Relaxed structures: KNbO3/K0.5Na0.5Ta0.75Nb0.25O3 on K0.5Na0.5Ta0.75Nb0.25O3(001)

Each layer is strained to the substrate's lattice, and an alloy is one ordered cell. In a superlattice, the layers' middles were held while the interfaces relaxed.

Bulk KNbO3, strained in its (001) plane, started from a⁻a⁻c⁻ tilts (KNbO3), relaxed in r2SCAN:
{"group": "I4/mcm", "cell": {"a": 5.568, "c": 8.039}, "sites": [["K", "4b", 0, 0.5, 0.25], ["Nb", "4c", 0, 0, 0], ["O", "4a", 0, 0, 0.25], ["O", "8h", 0.2499, 0.2501, 0]]}

Bulk K0.5Na0.5Ta0.75Nb0.25O3, strained in its (001) plane, started from a⁻a⁻c⁻ tilts (K0.5Na0.5Ta0.75Nb0.25O3), relaxed in r2SCAN:
{"group": "P-1", "cell": {"a": 5.568, "b": 5.568, "c": 7.958, "alpha": 90.01, "beta": 90.02, "gamma": 90.0}, "sites": [["K", "2i", 0.0001, 0.4999, 0.7497], ["Na", "2i", 0.4998, 0.9999, 0.7494], ["Nb", "1h", 0.5, 0.5, 0.5], ["O", "2i", 0.0001, 0.0001, 0.2501], ["O", "2i", 0.2395, 0.2604, 0.5001], ["O", "2i", 0.2411, 0.7411, 0.0001], ["O", "2i", 0.2632, 0.2367, 0.9999], ["O", "2i", 0.265, 0.7652, 0.4999], ["O", "2i", 0.4999, 0.4998, 0.2498], ["Ta", "1a", 0, 0, 0], ["Ta", "1b", 0, 0, 0.5], ["Ta", "1e", 0.5, 0.5, 0]]}

A superlattice of the two layers (18 K, 6 Na, 16 Nb, 72 O and 8 Ta atoms), relaxed in r2SCAN:
120
Lattice="5.568 0 0 0 5.568 0 0.0003 -0.0003 47.9992" pbc="T T T"
O 4.191 1.405 0.011
Nb 2.786 2.779 -0.001
O 1.382 4.165 0.01
O 4.179 4.176 0.028
Ta 0.005 5.565 -0.001
O 0.02 0.027 1.988
Na 0.009 2.774 2.003
O 2.757 2.765 1.988
K 2.788 5.564 1.986
O 4.253 4.1 3.931
O 4.129 1.341 3.976
O 1.319 1.464 4.022
Nb 2.788 2.783 3.977
O 1.443 4.223 3.977
Ta 0.001 5.564 3.977
K 2.78 0.004 5.964
O 2.833 2.816 5.967
Na 5.562 2.789 5.96
O 5.536 5.52 5.964
O 1.342 1.442 7.887
Ta 0 0 7.954
O 4.15 1.365 7.954
Ta 2.784 2.784 7.954
O 4.226 4.126 8.022
O 1.418 4.202 7.954
O 0.039 0.056 9.943
O 2.728 2.745 9.941
Na 0.009 2.775 9.948
K 2.789 5.563 9.944
Ta 0 0 11.931
O 4.132 1.347 11.931
Nb 2.784 2.784 11.931
O 4.246 4.107 11.863
O 1.436 4.22 11.931
O 1.322 1.461 11.999
K 2.779 0.005 13.918
O 2.841 2.822 13.921
Na 5.559 2.793 13.914
O 5.53 5.512 13.919
O 1.386 1.396 15.855
O 4.194 1.409 15.909
Ta 2.785 2.784 15.91
O 1.373 4.156 15.909
Ta 5.566 5.565 15.91
O 4.179 4.171 15.965
O 0.025 0.036 17.901
Na 0.002 2.776 17.908
O 2.746 2.757 17.899
K 2.785 5.564 17.901
O 4.12 1.337 19.892
O 1.309 1.471 19.928
Nb 2.78 2.78 19.892
O 4.255 4.095 19.855
O 1.446 4.23 19.891
Ta 5.566 5.566 19.891
O 2.805 2.796 21.884
Na 5.56 2.781 21.875
O 5.553 5.545 21.88
K 2.781 5.567 21.889
O 1.387 1.394 23.849
O 4.186 1.4 23.863
Nb 2.783 2.782 23.876
O 1.382 4.165 23.864
O 4.176 4.173 23.88
Nb 5.565 5.564 23.875
O 0.005 0.002 25.886
O 2.78 2.777 25.888
K 5.568 2.782 25.883
K 2.784 5.566 25.885
O 1.392 1.391 27.901
O 4.176 1.39 27.898
Nb 2.784 2.782 27.899
O 1.392 4.175 27.898
O 4.176 4.175 27.895
Nb 0 5.567 27.899
K 0 2.783 29.91
O 2.786 2.784 29.91
K 2.784 5.567 29.91
O 5.567 5.566 29.91
Nb 0 0 31.922
O 1.391 1.393 31.921
O 4.175 1.39 31.923
Nb 2.784 2.784 31.922
O 1.394 4.177 31.921
O 4.178 4.174 31.923
O 0.001 0 33.932
K 2.784 0 33.932
K 0 2.784 33.932
O 2.783 2.784 33.932
Nb 0 0 35.941
O 1.391 1.393 35.942
O 4.175 1.39 35.941
Nb 2.784 2.784 35.941
O 1.394 4.177 35.942
O 4.178 4.174 35.941
K 2.784 0 37.951
O 5.567 0 37.951
K 0 2.784 37.951
O 2.785 2.784 37.951
Nb 0.001 0 39.961
O 1.393 1.391 39.959
O 4.177 1.392 39.961
Nb 2.785 2.783 39.961
O 1.392 4.175 39.96
O 4.177 4.176 39.961
O 0.002 0.001 41.971
K 2.785 -0.001 41.97
K 0.001 2.783 41.97
O 2.784 2.782 41.97
O 1.393 1.391 43.984
O 4.177 1.391 43.98
Nb 2.786 2.784 43.98
O 1.393 4.176 43.98
O 4.178 4.175 43.975
Nb 0.001 5.567 43.981
K 0.002 2.783 45.99
O 2.791 2.789 45.986
K 2.786 5.566 45.988
O 5.563 5.562 45.992
O 1.395 1.39 47.99
